Relaxed structures from a DFT study of these cases:
- an O vacancy near the interface of amorphous HfO2 on amorphous In3GaZn2O8
- an O vacancy with added 2 H near the interface of amorphous HfO2 on amorphous In3GaZn2O8

They can include metastable forms and reference structures, such as a clean host or a free molecule. Learned potentials proposed many of the starting structures, and made any amorphous part.

A periodic cell (Ga10H2Hf40In30O159Zn20, charge +2), relaxed in HSE06:
261
Lattice="11 0 0 0 11 0 0 0 26.6804" pbc="T T T"
O 4.337 5.794 0.331
In 1.718 9.251 0.271
O 5.051 0.033 0.532
O 3.48 8.297 0.722
Ga 0.827 4.085 0.755
O 10.502 5.399 0.907
In 9.64 1.829 0.955
Zn 5.06 1.892 1.107
O 0.414 7.787 1.116
O 7.03 5.322 1.423
Zn 6.904 7.407 1.422
O 7.427 9.676 1.469
O 8.86 7.366 1.562
In 9.61 9.407 1.789
In 1.897 0.949 1.933
O 0.598 2.596 1.909
O 0.694 10.22 1.899
O 1.94 5.076 1.962
In 4.848 9.53 1.966
In 3.659 6.539 2.114
Zn 7.207 0.42 2.29
In 8.897 5.281 2.341
O 3.556 2.158 2.433
Zn 5.931 4.141 2.428
Ga 0.735 6.468 2.403
O 9.229 0.418 2.476
O 6.441 2.293 2.502
O 9.174 3.22 2.764
O 5.382 7.639 2.76
O 3.107 10.417 2.924
Zn 3.02 3.829 3.254
O 2.115 7.365 3.278
O 4.605 5.046 3.441
O 5.761 10.717 3.553
O 10.493 5.976 3.652
In 1.526 9.26 3.694
Zn 4.202 0.858 3.84
Zn 7.766 2.446 3.942
O 10.253 9.105 3.884
In 10.997 3.359 3.989
O 7.901 5.642 4.235
O 0.645 1.287 4.307
In 9.93 0.122 4.506
In 5.766 6.587 4.648
O 1.841 3.989 4.743
In 9.229 7.399 4.657
O 7.999 0.682 4.927
O 7.273 8.102 4.89
In 6.62 9.943 5.314
O 3.443 1.305 5.506
O 9.803 3.677 5.641
O 7.069 3.107 5.654
O 3.822 6.907 5.667
Ga 8.101 4.661 5.836
O 1.846 9.32 5.751
In 1.507 1.095 6.238
In 2.582 5.269 6.178
O 6.321 5.514 6.334
O 4.739 9.703 6.343
O 10.632 0.005 6.524
O 9.915 7.894 6.547
Ga 3.346 8.465 6.505
Zn 5.503 3.603 6.809
Ga 4.245 0.402 6.897
In 7.624 1.442 6.904
Zn 0.311 9.156 6.968
O 7.437 10.38 7.199
O 5.564 1.574 7.366
O 3.825 4.244 7.432
O 8.806 5.284 7.464
O 1.031 5.47 7.496
In 10.569 3.943 7.65
O 2.743 0.288 7.942
O 0.826 2.21 7.919
Ga 9.171 7.012 7.927
O 9.059 2.294 8.068
Zn 6.395 6.044 8.142
O 2.826 8.087 8.244
In 10.274 0.561 8.543
O 7.558 7.538 8.736
O 6.335 4.085 8.794
O 0.482 9.758 8.877
Zn 1.497 6.681 8.967
In 7.034 9.634 9.053
Zn 5.431 1.32 9.348
Zn 2.155 1.894 9.299
O 10.427 6.995 9.289
In 4.306 4.476 9.444
In 2.632 9.758 9.516
O 5.037 10.388 9.581
In 8.015 3.344 9.744
O 9.026 10.03 9.725
O 7.272 1.297 9.772
O 3.99 2.464 9.829
O 10.023 4.201 9.802
O 5.269 6.431 9.801
Ga 10.494 8.768 10.22
O 2.685 5.591 10.27
O 10.387 1.193 10.507
O 1.387 7.997 10.685
O 2.347 0.413 10.786
Ga 9.804 5.864 10.768
In 7.008 7.047 10.935
In 3.77 7.163 11.099
In 8.49 0.554 11.239
O 1.677 2.921 11.204
O 7.982 5.237 11.173
O 6.694 9.078 11.167
O 9.153 7.612 11.302
Ga 5.194 10.115 11.519
In 10.627 2.998 11.583
O 3.615 9.124 11.557
Zn 0.698 0.312 11.722
In 3.591 1.898 11.817
O 8.522 2.686 11.844
O 10.793 9.62 12.032
In 2.064 4.729 12.139
O 5.441 0.867 12.244
O 4.091 3.982 12.2
O 10.87 5.191 12.167
O 5.435 6.709 12.529
In 1.319 8.265 12.743
Zn 8.042 4.233 12.878
In 9.115 8.744 13.048
O 10.958 1.426 13.139
O 8.146 10.712 13.069
O 2.62 6.545 13.165
Ga 5.042 5.074 13.253
H 6.434 4.204 13.664
O 5.273 9.832 13.676
O 2.929 1.175 13.76
O 10.702 7.456 13.833
O 1.178 3.898 13.963
Zn 5.883 8.005 13.976
O 7.738 7.72 14.097
Hf 6.387 0.407 14.223
H 3.656 1.613 14.267
O 9.088 4.622 14.412
Hf 10.931 5.549 14.361
Zn 3.493 10.193 14.428
Zn 9.758 0.619 14.601
O 2.226 8.741 14.588
Hf 1.073 2.033 14.775
O 4.39 5.253 14.972
O 5.155 1.98 15.055
Hf 3.093 6.987 15.312
O 8.072 0.433 15.413
O 0.486 10.956 15.387
O 10.342 2.437 15.616
Zn 8.285 6.731 15.592
O 4.854 7.978 15.648
O 1.471 5.874 15.783
Hf 5.715 3.89 15.896
O 2.45 2.361 16.247
O 9.99 5.936 16.234
O 5.818 10.798 16.165
O 7.417 2.8 16.337
O 3.1 10.689 16.289
Hf 9.183 3.878 16.45
O 6.921 5.427 16.363
Hf 1.32 9.724 16.721
Hf 4.305 1.159 16.919
O 7.613 7.934 17.066
O 2.401 7.835 17.171
Hf 5.787 8.939 17.197
Hf 7.783 0.924 17.335
O 4.623 3.416 17.39
O 10.757 8.292 17.375
O 0.119 4.098 17.567
Hf 0.634 6.414 17.622
O 9.463 10.704 17.688
Hf 1.993 3.323 17.933
O 9.218 2.118 18.219
O 8.611 4.685 18.205
O 5.938 1.292 18.333
Hf 7.066 6.048 18.355
O 5.288 7.419 18.422
Hf 9.021 8.825 18.362
O 4.485 9.938 18.504
O 7.197 10.04 18.493
O 1.271 10.684 18.477
O 3.353 1.875 18.683
O 2.166 5.197 18.685
O 0.886 2.147 19.131
Hf 10.472 0.585 19.253
O 5.957 4.821 19.297
Hf 10.044 3.705 19.438
Hf 5.245 3.006 19.515
O 10.686 5.905 19.477
O 8.326 7.206 19.502
Hf 3.645 8.183 19.471
O 1.541 7.758 19.75
O 10.014 9.503 19.997
Hf 5.888 10.716 20.041
Hf 2.487 0.705 20.132
O 6.836 2.475 20.534
Hf 1.532 5.81 20.633
O 4.517 1.057 20.738
O 9.822 1.975 20.693
O 8.697 4.529 20.707
O 3.639 6.558 20.655
O 2.713 9.754 20.767
O 5.049 9.042 20.901
O 0.62 0.21 21.009
O 0.476 4.024 21.017
Hf 9.301 6.36 21.146
O 4.291 3.708 21.172
Hf 0.703 9.094 21.207
O 7.327 10.632 21.36
O 2.29 1.952 21.736
O 0.113 7.005 21.857
Hf 7.507 3.526 22.032
Hf 0.299 2.175 22.101
O 8.056 7.621 22.105
Hf 4.387 5.518 22.268
O 6.406 5.231 22.394
O 2.25 5.657 22.529
Hf 3.893 9.167 22.64
Hf 4.156 2.172 22.688
Hf 8.217 9.537 22.67
O 1.962 8.582 22.829
O 10.231 9.411 22.797
O 4.209 0.062 23.132
O 8.853 5.352 23.059
O 6.202 2.382 23.261
O 8.92 2.626 23.278
O 4.79 7.398 23.27
O 0.59 0.704 23.718
O 4.034 4.066 23.654
O 0.436 3.279 23.82
Hf 7.272 6.6 23.811
Hf 1.355 6.881 23.837
O 8.625 10.924 24.241
O 7.286 8.658 24.261
O 3.215 1.844 24.577
Hf 9.722 4.234 24.566
Hf 7.546 1.708 24.677
Hf 10.519 10.264 24.696
O 6.143 0.209 24.942
O 10.938 5.929 24.904
O 3.752 9.223 24.851
O 5.76 5.828 25.002
O 2.817 6.323 25.041
O 0.597 8.522 25.242
Hf 4.134 0.138 25.284
Hf 1.17 1.918 25.264
O 8.028 3.524 25.467
O 8.434 6.247 25.468
Hf 3.843 4.354 25.624
Hf 4.496 7.411 25.607
Hf 7.302 9.907 26.078
O 10.856 0.582 26.194
O 10.589 3.13 26.204
O 9.304 9.164 26.212
O 2.156 3.526 26.284
Zn 6.757 4.696 26.305
O 5.263 3.209 26.416
Hf 10.035 7.127 26.366
O 2.381 0.306 26.51
O 7.961 0.975 26.623
O 6.054 8.316 26.551

A periodic cell (Ga10H2Hf40In30O159Zn20, charge +3, net moment 1 μB), relaxed in HSE06:
261
Lattice="11 0 0 0 11 0 0 0 26.6804" pbc="T T T"
O 4.315 5.787 0.338
In 1.712 9.276 0.288
O 5.063 0.024 0.525
O 3.462 8.293 0.731
Ga 0.818 4.1 0.755
O 10.502 5.415 0.905
In 9.627 1.843 0.951
Zn 5.052 1.897 1.073
O 0.396 7.805 1.129
O 6.993 5.32 1.424
Zn 6.897 7.415 1.427
O 7.447 9.662 1.462
O 8.853 7.359 1.57
In 9.617 9.401 1.804
O 0.561 2.618 1.89
O 0.699 10.226 1.922
In 1.863 0.974 1.994
O 1.918 5.053 2.012
In 4.838 9.52 1.966
In 3.651 6.518 2.129
Zn 7.217 0.415 2.256
In 8.87 5.286 2.316
O 3.537 2.191 2.377
Zn 5.916 4.128 2.444
Ga 0.723 6.471 2.402
O 9.236 0.42 2.467
O 6.388 2.27 2.521
O 9.133 3.226 2.733
O 5.374 7.628 2.765
O 3.126 10.437 2.93
Zn 3.004 3.806 3.314
O 2.11 7.351 3.284
O 4.582 5.028 3.459
O 5.804 10.694 3.523
Zn 4.302 0.91 3.734
O 10.501 5.914 3.659
In 1.562 9.257 3.699
Zn 7.763 2.414 3.923
In 10.957 3.441 3.94
O 10.275 9.095 3.901
O 0.678 1.344 4.222
O 7.893 5.636 4.214
In 9.986 0.145 4.481
In 5.783 6.566 4.634
In 9.252 7.38 4.675
O 1.825 3.876 4.85
O 8.04 0.66 4.92
O 7.292 8.066 4.919
In 6.681 9.93 5.29
O 3.538 1.477 5.368
O 7.055 3.069 5.628
O 9.758 3.644 5.62
O 3.861 6.869 5.697
O 1.908 9.222 5.748
Ga 8.061 4.643 5.804
In 1.57 1.449 6.128
In 2.598 5.255 6.209
O 4.758 9.78 6.244
O 6.29 5.453 6.313
O 10.752 0.103 6.474
Ga 3.448 8.472 6.452
O 9.916 7.941 6.568
Ga 4.286 0.503 6.717
Zn 5.474 3.565 6.766
In 7.647 1.418 6.879
Zn 0.332 9.215 6.858
O 7.472 10.356 7.206
O 5.603 1.56 7.389
O 8.778 5.343 7.417
O 0.946 5.49 7.415
O 3.789 4.16 7.459
In 10.483 3.951 7.612
O 2.788 0.546 7.772
O 0.834 2.315 7.926
Ga 9.109 7.081 7.924
O 9.048 2.27 8.093
Zn 6.49 5.954 8.124
O 3.117 8.23 8.283
In 10.371 0.591 8.487
O 6.367 3.997 8.743
O 7.501 7.54 8.746
O 0.642 9.785 8.774
Zn 1.186 6.324 9.078
In 7.094 9.665 9.086
In 2.758 10.079 9.235
Zn 2.185 2.054 9.321
Zn 5.441 1.244 9.35
O 10.279 7.024 9.379
In 4.386 4.381 9.463
O 4.936 10.34 9.631
O 9.166 9.892 9.739
O 7.3 1.06 9.772
In 7.984 3.221 9.756
O 10.03 4.197 9.783
O 5.291 6.33 9.784
O 4.062 2.416 9.933
O 2.679 5.47 10.146
Ga 10.73 8.8 10.099
In 3.587 7.405 10.169
O 10.442 1.106 10.481
O 1.406 7.735 10.557
O 2.415 0.418 10.746
Ga 9.691 5.808 10.804
In 6.925 7.012 10.961
O 7.88 5.08 11.074
O 1.675 2.881 11.167
O 6.678 9.097 11.151
In 8.575 0.404 11.25
In 10.623 2.932 11.499
O 8.937 7.357 11.576
O 3.632 8.874 11.648
Ga 5.134 10.039 11.569
Zn 0.809 0.309 11.753
O 8.504 2.571 11.827
In 3.635 1.883 11.933
O 0.063 9.496 11.914
In 2.025 4.712 12.026
O 10.834 5.103 12.168
O 5.477 0.827 12.28
O 4.086 3.993 12.276
In 1.684 8.198 12.608
Zn 8.181 4.216 12.769
O 5.868 6.564 12.804
In 9.435 8.687 13.019
O 10.889 1.42 13.114
O 8.419 10.545 13.125
Ga 4.5 5.465 13.221
O 2.79 6.388 13.249
H 7.768 6.967 13.53
O 2.711 0.967 13.598
O 10.956 7.379 13.749
O 5.264 9.841 13.706
O 1.204 3.84 13.943
Zn 5.843 8.051 14.029
O 7.861 7.701 14.158
Hf 6.313 0.486 14.257
O 9.04 4.622 14.386
Hf 10.991 5.491 14.37
Zn 3.422 10.293 14.378
Zn 9.731 0.455 14.499
Hf 1.256 1.893 14.627
H 9.896 2.86 14.586
O 2.301 8.703 14.585
O 5.211 2.059 15.09
O 4.422 5.316 15.063
O 8.021 0.597 15.365
O 10.252 2.538 15.427
O 0.438 10.996 15.41
Hf 3.092 7.045 15.46
O 4.889 7.991 15.72
O 1.485 5.857 15.836
Zn 8.318 6.781 15.78
Hf 5.653 3.939 15.948
O 2.402 2.357 16.239
O 10.001 5.951 16.208
O 5.775 10.831 16.167
O 3.057 10.708 16.295
O 7.371 2.876 16.416
O 6.969 5.44 16.41
Hf 9.083 3.972 16.562
Hf 1.292 9.762 16.759
Hf 4.25 1.206 16.893
O 7.589 8.015 17.082
O 2.373 7.882 17.232
Hf 7.746 0.99 17.322
Hf 5.752 9.016 17.251
O 4.525 3.483 17.406
O 10.718 8.317 17.385
O 0.075 4.11 17.552
Hf 0.606 6.431 17.655
O 9.419 10.761 17.691
Hf 1.965 3.356 17.91
O 9.22 2.205 18.148
O 5.892 1.34 18.307
O 8.609 4.794 18.27
Hf 7.002 6.121 18.413
Hf 8.997 8.883 18.403
O 5.275 7.462 18.463
O 4.447 9.979 18.535
O 7.166 10.097 18.518
O 1.237 10.72 18.485
O 3.315 1.895 18.671
O 2.127 5.225 18.69
O 0.863 2.189 19.126
Hf 10.448 0.633 19.258
O 5.934 4.831 19.293
Hf 5.2 3.021 19.528
Hf 10.051 3.747 19.474
O 10.67 5.929 19.49
O 8.299 7.258 19.528
Hf 3.616 8.229 19.522
O 1.518 7.792 19.777
O 9.995 9.561 20.007
Hf 2.462 0.747 20.15
Hf 5.868 10.766 20.075
O 6.807 2.481 20.522
O 4.485 1.104 20.742
O 9.791 2.007 20.676
O 8.682 4.547 20.727
Hf 1.516 5.84 20.658
O 3.621 6.582 20.664
O 2.685 9.796 20.785
O 5.027 9.088 20.924
O 0.591 0.248 21.01
O 0.457 4.049 21.035
O 4.266 3.738 21.178
Hf 9.275 6.383 21.183
Hf 0.68 9.129 21.236
O 7.307 10.666 21.383
O 2.259 1.983 21.751
O 0.091 7.029 21.866
Hf 7.48 3.534 22.032
Hf 0.263 2.189 22.128
O 8.03 7.646 22.119
Hf 4.373 5.548 22.288
O 6.391 5.248 22.394
O 2.234 5.686 22.541
Hf 4.129 2.203 22.705
Hf 3.873 9.193 22.673
Hf 8.193 9.562 22.692
O 1.942 8.607 22.84
O 10.209 9.431 22.804
O 4.183 0.092 23.14
O 8.838 5.383 23.07
O 6.182 2.398 23.256
O 8.91 2.642 23.263
O 4.775 7.42 23.276
O 0.568 0.723 23.726
O 4.015 4.09 23.655
O 0.429 3.298 23.824
Hf 7.252 6.618 23.83
Hf 1.339 6.905 23.86
O 7.264 8.676 24.274
O 8.612 10.945 24.253
O 3.202 1.873 24.59
Hf 9.713 4.245 24.567
Hf 7.523 1.722 24.684
Hf 10.503 10.275 24.715
O 6.128 0.224 24.934
O 10.918 5.946 24.905
O 3.744 9.241 24.862
O 5.736 5.84 25.005
O 2.8 6.338 25.049
Hf 4.12 0.159 25.296
Hf 1.159 1.928 25.282
O 0.591 8.537 25.253
O 8.014 3.541 25.455
O 8.412 6.268 25.483
Hf 3.832 4.356 25.628
Hf 4.476 7.42 25.627
Hf 7.283 9.918 26.087
O 10.843 0.588 26.205
O 10.57 3.141 26.193
O 9.29 9.171 26.206
O 2.136 3.55 26.28
Zn 6.74 4.703 26.304
O 5.265 3.198 26.375
Hf 10.02 7.143 26.369
O 2.371 0.325 26.516
O 7.934 0.993 26.633
O 6.036 8.323 26.562
